Relaxed crystal structures

LaTa2O6 (Pnma), relaxed in r2SCAN:
{"group": "Pnma", "cell": {"a": 11.209, "b": 7.748, "c": 5.454}, "sites": [["La", "4c", 0.4574, 0.25, 0.049], ["Ta", "8d", 0.358, 0.5033, 0.5448], ["O", "8d", 0.2914, 0.452, 0.8784], ["O", "8d", 0.5226, 0.4647, 0.7292], ["O", "4c", 0.6245, 0.25, 0.3654], ["O", "4c", 0.3559, 0.25, 0.4654]]}

LaTa2O6 (P4/mmm), relaxed in r2SCAN:
{"group": "P4/mmm", "cell": {"a": 3.969, "c": 7.952}, "sites": [["La", "1a", 0, 0, 0], ["Ta", "2h", 0.5, 0.5, 0.2599], ["O", "1c", 0.5, 0.5, 0], ["O", "1d", 0.5, 0.5, 0.5], ["O", "4i", 0, 0.5, 0.2243]]}

AcTa2O6 (P4/mmm), relaxed in r2SCAN:
{"group": "P4/mmm", "cell": {"a": 3.996, "c": 8.025}, "sites": [["Ac", "1a", 0, 0, 0], ["Ta", "2h", 0.5, 0.5, 0.2629], ["O", "1c", 0.5, 0.5, 0], ["O", "1d", 0.5, 0.5, 0.5], ["O", "4i", 0, 0.5, 0.2303]]}

AcNb2O6 (P4/mmm), relaxed in r2SCAN:
{"group": "P4/mmm", "cell": {"a": 3.991, "c": 8.067}, "sites": [["Ac", "1a", 0, 0, 0], ["Nb", "2h", 0.5, 0.5, 0.2642], ["O", "1c", 0.5, 0.5, 0], ["O", "1d", 0.5, 0.5, 0.5], ["O", "4i", 0, 0.5, 0.229]]}
